Relaxed structures: Mg3CTe

One point defect at a time was put into Mg3CTe: C vacancy; Te vacancy. The perfect cell has 40 atoms. Its lattice was held, and the atoms relaxed.

A neutral C vacancy in Mg3CTe (Pm-3m), 40-atom cell, relaxed in PBEsol (GPAW):
{"group": "Pm-3m", "cell": {"a": 8.916}, "sites": [["C", "1b", 0.5, 0.5, 0.5], ["C", "3c", 0, 0.5, 0.5], ["C", "3d", 0, 0, 0.5], ["Mg", "6e", 0, 0, 0.2568], ["Mg", "6f", 0.2496, 0.5, 0.5], ["Mg", "12h", 0, 0.2506, 0.5], ["Te", "8g", 0.2465, 0.2465, 0.2465]]}

A neutral Te vacancy in Mg3CTe (Pm-3m), 40-atom cell, relaxed in PBEsol (GPAW):
{"group": "Pm-3m", "cell": {"a": 8.916}, "sites": [["C", "8g", 0.2492, 0.2492, 0.2492], ["Mg", "12i", 0, 0.2464, 0.2464], ["Mg", "12j", 0.2483, 0.2483, 0.5], ["Te", "1b", 0.5, 0.5, 0.5], ["Te", "3c", 0, 0.5, 0.5], ["Te", "3d", 0, 0, 0.5]]}
